Relaxed structures: Fd-3m LaMg2(100) on P4/mmm FePt(001)

1 cell of LaMg2(100) on 5 of FePt(001), with [01-1] along [120]; the film is strained by −1.5% and −1.5% in the plane and +1.1% along its normal. The learned potential PET-MAD placed the film on the substrate, for up to three pairs of terminations. DFT then relaxed up to 6 Å on each side of the interface, with the rest of the substrate held and the rest of the film rigid, and the same atoms of each slab alone.

The interface (20 Fe, 6 La, 12 Mg and 20 Pt atoms), relaxed in r2SCAN+rVV10:
58
Lattice="2.7272 5.4544 0 -5.4544 2.7272 0 0 0 40.32" pbc="T T F"
Pt -1.364 1.364 7.082
Pt -4.091 4.091 7.082
Pt -1.364 4.091 7.082
Pt 1.364 4.091 7.082
Pt -1.364 6.818 7.082
Fe 0 0 8.936
Fe -2.727 2.727 8.936
Fe 0 2.727 8.936
Fe -2.727 5.454 8.936
Fe 0 5.454 8.936
Pt -1.364 1.364 10.791
Pt -4.091 4.091 10.791
Pt -1.364 4.091 10.791
Pt 1.364 4.091 10.791
Pt -1.364 6.818 10.791
Fe 0 0 12.645
Fe -2.727 2.727 12.645
Fe 0 2.727 12.645
Fe -2.727 5.454 12.645
Fe 0 5.454 12.645
Pt -1.364 1.364 14.5
Pt -4.091 4.091 14.5
Pt -1.364 4.091 14.5
Pt 1.364 4.091 14.5
Pt -1.364 6.818 14.5
Fe -2.661 2.745 16.346
Fe 2.661 5.436 16.346
Fe -0.01 2.767 16.356
Fe 0.01 5.415 16.356
Fe -2.727 5.455 16.362
Pt -4.078 4.079 18.091
Pt -1.376 6.83 18.093
Pt -1.364 1.364 18.199
Pt -1.32 4.104 18.342
Pt 1.32 4.078 18.342
Fe -2.727 5.455 20.034
Fe 0.115 2.137 20.132
Fe -2.811 2.925 20.061
Fe -0.113 6.044 20.132
Fe -2.646 7.984 20.062
La 0 4.09 21.544
Mg -3.539 4.113 22.372
Mg -1.915 6.795 22.372
La -1.363 1.363 23.125
Mg 1.373 3.413 24.662
Mg -1.373 4.768 24.662
La -4.09 2.727 25.713
Mg -0.682 2.727 26.849
Mg 0.682 5.454 26.849
La -2.727 5.454 27.956
Mg -0.001 0.68 29.027
Mg -2.724 2.044 29.032
La -0.005 4.093 30.224
Mg -3.422 4.074 31.215
Mg -2.039 6.831 31.213
La -1.372 1.361 32.259
Mg 1.358 3.416 33.302
Mg -1.361 4.767 33.297

The strained slab of Fd-3m LaMg2(100) alone (6 La and 12 Mg atoms), relaxed in r2SCAN+rVV10:
18
Lattice="2.7272 5.4544 0 -5.4544 2.7272 0 0 0 25.6" pbc="T T F"
La -0.039 4.042 6.933
Mg -3.449 4.04 7.732
Mg -2.053 6.831 7.719
La -1.38 1.361 8.787
Mg 1.337 3.405 9.943
Mg -1.368 4.757 9.944
La -4.104 2.711 11.061
Mg -0.692 2.72 12.162
Mg 0.672 5.447 12.162
La -2.737 5.447 13.268
Mg -0.011 0.672 14.339
Mg -2.735 2.037 14.344
La -0.016 4.086 15.536
Mg -3.433 4.067 16.527
Mg -2.05 6.823 16.525
La -1.382 1.354 17.571
Mg 1.348 3.409 18.614
Mg -1.371 4.759 18.61

The interface (20 Fe, 6 La, 12 Mg and 20 Pt atoms), relaxed in r2SCAN+rVV10:
58
Lattice="2.7272 5.4544 0 -5.4544 2.7272 0 0 0 40.32" pbc="T T F"
Fe 0 0 6.843
Fe -2.727 2.727 6.843
Fe 0 2.727 6.843
Fe -2.727 5.454 6.843
Fe 0 5.454 6.843
Pt -1.364 1.364 8.698
Pt -4.091 4.091 8.698
Pt -1.364 4.091 8.698
Pt 1.364 4.091 8.698
Pt -1.364 6.818 8.698
Fe 0 0 10.553
Fe -2.727 2.727 10.553
Fe 0 2.727 10.553
Fe -2.727 5.454 10.553
Fe 0 5.454 10.553
Pt -1.364 1.364 12.407
Pt -4.091 4.091 12.407
Pt -1.364 4.091 12.407
Pt 1.364 4.091 12.407
Pt -1.364 6.818 12.407
Fe 0 0 14.262
Fe -2.727 2.727 14.262
Fe 0 2.727 14.262
Fe -2.727 5.454 14.262
Fe 0 5.454 14.262
Pt -1.367 1.366 16.141
Pt -4.096 4.095 16.1
Pt -1.367 4.091 16.116
Pt 1.369 4.093 16.106
Pt -1.361 6.815 16.118
Fe 0.03 2.74 17.948
Fe -2.771 2.782 17.946
Fe 0.004 5.404 17.955
Fe -2.742 5.455 17.962
Fe -2.7 8.16 17.965
Pt -1.377 1.374 19.67
Pt -1.363 6.813 19.748
Pt -4.099 4.107 19.843
Pt -1.348 4.072 19.792
Pt 1.345 4.101 19.858
Mg -2.599 5.472 21.636
Mg -2.717 2.492 21.663
La -0.315 0.422 22.072
Mg -0.108 3.802 22.217
La -3.877 4.214 24.323
Mg -0.922 6.191 24.474
Mg 1.76 4.745 25.061
La -0.865 2.717 25.707
Mg -4.267 2.694 27.196
Mg -2.904 5.422 27.196
La 0.497 5.424 28.228
Mg 0.499 2.015 29.362
Mg -2.221 3.374 29.375
La -2.257 6.802 30.516
Mg -1.539 1.318 31.584
Mg -0.174 4.053 31.588
La -3.566 4.036 32.508
Mg 2.133 4.593 33.531

The strained slab of Fd-3m LaMg2(100) alone (6 La and 12 Mg atoms), relaxed in r2SCAN+rVV10:
18
Lattice="2.7272 5.4544 0 -5.4544 2.7272 0 0 0 25.92" pbc="T T F"
Mg 0.727 1.903 6.519
La -2.21 6.78 7.566
Mg -1.55 1.343 8.52
Mg -0.187 4.066 8.52
La -3.604 4.076 9.592
Mg 1.868 4.749 10.738
Mg -0.883 6.124 10.73
La -0.889 2.718 11.882
Mg -4.283 2.713 12.969
Mg -2.92 5.44 12.969
La 0.481 5.443 14.001
Mg 0.482 2.034 15.135
Mg -2.237 3.393 15.148
La -2.274 6.821 16.289
Mg -1.555 1.336 17.357
Mg -0.19 4.072 17.36
La -3.582 4.054 18.281
Mg 2.117 4.611 19.304

The interface (20 Fe, 6 La, 12 Mg and 20 Pt atoms), relaxed in r2SCAN+rVV10:
58
Lattice="2.7272 5.4544 0 -5.4544 2.7272 0 0 0 40.32" pbc="T T F"
Fe 0 0 7.088
Fe -2.727 2.727 7.088
Fe 0 2.727 7.088
Fe -2.727 5.454 7.088
Fe 0 5.454 7.088
Pt -1.364 1.364 8.943
Pt -4.091 4.091 8.943
Pt -1.364 4.091 8.943
Pt 1.364 4.091 8.943
Pt -1.364 6.818 8.943
Fe 0 0 10.797
Fe -2.727 2.727 10.797
Fe 0 2.727 10.797
Fe -2.727 5.454 10.797
Fe 0 5.454 10.797
Pt -1.364 1.364 12.652
Pt -4.091 4.091 12.652
Pt -1.364 4.091 12.652
Pt 1.364 4.091 12.652
Pt -1.364 6.818 12.652
Fe 0 0 14.506
Fe -2.727 2.727 14.506
Fe 0 2.727 14.506
Fe -2.727 5.454 14.506
Fe 0 5.454 14.506
Pt -1.364 1.363 16.366
Pt -4.095 4.093 16.36
Pt -1.364 4.09 16.357
Pt 1.368 4.088 16.36
Pt -1.363 6.818 16.366
Fe 0.003 2.72 18.206
Fe -2.753 2.753 18.184
Fe 0.026 5.428 18.184
Fe -2.73 5.462 18.206
Fe -2.727 8.181 18.236
Pt -1.392 1.384 19.995
Pt -1.364 4.09 19.994
Pt -1.335 6.796 19.996
Pt -4.044 4.131 20.107
Pt 1.317 4.05 20.108
La -5.45 2.728 22.029
Mg -2.147 2.782 22.165
Mg -0.572 5.393 22.162
La -4.085 5.45 23.183
Mg 1.311 6.15 24.792
Mg -1.303 7.462 24.789
La -1.359 4.077 25.557
Mg -4.768 4.08 26.878
Mg -3.404 6.807 26.878
La 0.005 6.807 27.984
Mg 0.008 3.397 29.061
Mg -2.723 4.759 29.055
La -2.728 8.173 30.253
Mg -2.034 2.729 31.241
Mg -0.69 5.427 31.244
La -4.094 5.441 32.287
Mg 1.371 6.119 33.326
Mg -1.364 7.496 33.33
